Relaxed structures: P63mc GaN(11-20) on P42/nmc HfO2(100)

2 cells of GaN(11-20) on 3 of HfO2(100), with [0001] along [001]; the film is strained by −0.6% and −3.0% in the plane and +1.5% along its normal. The learned potential PET-MAD placed the film on the substrate, for up to three pairs of terminations. DFT then relaxed up to 6 Å on each side of the interface, with the rest of the substrate held and the rest of the film rigid, and the same atoms of each slab alone.

The strained slab of P63mc GaN(11-20) alone (48 Ga and 48 N atoms), relaxed in r2SCAN+rVV10:
96
Lattice="0 5.1523 0 -10.6927 0 0 0 0 32" pbc="T T F"
N -8.211 1.44 7.107
N -2.865 1.44 7.107
N -10.091 4.016 7.108
N -4.745 4.016 7.108
Ga -9.88 0.67 7.323
Ga -4.534 0.67 7.323
Ga -8.423 3.246 7.323
Ga -3.076 3.246 7.323
Ga -7.363 0.8 8.702
Ga -2.017 0.8 8.702
N -5.564 1.44 8.742
N -0.217 1.44 8.742
Ga -5.593 3.376 8.702
Ga -0.247 3.376 8.702
N -7.393 4.016 8.743
N -2.047 4.016 8.743
Ga -10.044 0.793 10.37
Ga -4.698 0.793 10.37
N -8.228 1.431 10.351
N -2.881 1.431 10.351
Ga -8.259 3.37 10.37
Ga -2.913 3.369 10.37
N -10.075 4.007 10.351
N -4.729 4.007 10.351
Ga -7.378 0.799 11.962
Ga -2.031 0.798 11.962
N -5.565 1.437 11.967
N -0.218 1.437 11.967
Ga -5.579 3.375 11.963
Ga -0.233 3.375 11.963
N -7.392 4.013 11.968
N -2.046 4.013 11.968
Ga -10.052 0.799 13.575
Ga -4.706 0.799 13.575
N -8.236 1.436 13.574
N -2.89 1.436 13.574
Ga -8.252 3.375 13.575
Ga -2.906 3.375 13.575
N -10.067 4.011 13.575
N -4.72 4.011 13.575
Ga -7.379 0.799 15.189
Ga -2.033 0.799 15.189
N -5.563 1.436 15.189
N -0.217 1.436 15.189
Ga -5.579 3.375 15.19
Ga -0.233 3.375 15.19
N -7.393 4.011 15.19
N -2.047 4.011 15.19
Ga -10.052 0.799 16.803
Ga -4.706 0.799 16.803
N -8.236 1.436 16.803
N -2.89 1.436 16.803
Ga -8.252 3.375 16.804
Ga -2.906 3.375 16.804
N -10.067 4.011 16.804
N -4.72 4.011 16.804
Ga -7.379 0.799 18.418
Ga -2.033 0.799 18.418
N -5.563 1.436 18.418
N -0.217 1.436 18.418
Ga -5.579 3.375 18.419
Ga -0.233 3.375 18.419
N -7.393 4.011 18.419
N -2.047 4.011 18.419
Ga -10.052 0.799 20.032
Ga -4.706 0.799 20.032
N -8.236 1.436 20.032
N -2.89 1.436 20.032
Ga -8.252 3.375 20.033
Ga -2.906 3.375 20.033
N -10.066 4.011 20.033
N -4.72 4.011 20.033
Ga -7.371 0.791 21.623
Ga -2.025 0.791 21.623
Ga -5.586 3.367 21.623
Ga -0.239 3.367 21.623
N -5.555 1.428 21.65
N -0.208 1.428 21.65
N -7.403 4.003 21.651
N -2.057 4.003 21.651
Ga -10.033 0.793 23.294
Ga -4.686 0.793 23.294
N -8.234 1.432 23.256
N -2.888 1.432 23.256
Ga -8.27 3.37 23.295
Ga -2.923 3.37 23.295
N -10.07 4.008 23.256
N -4.724 4.008 23.256
Ga -7.199 0.659 24.661
Ga -1.853 0.659 24.661
Ga -5.756 3.236 24.663
Ga -0.409 3.236 24.663
N -5.533 1.433 24.894
N -0.186 1.433 24.894
N -7.424 4.007 24.895
N -2.078 4.007 24.895
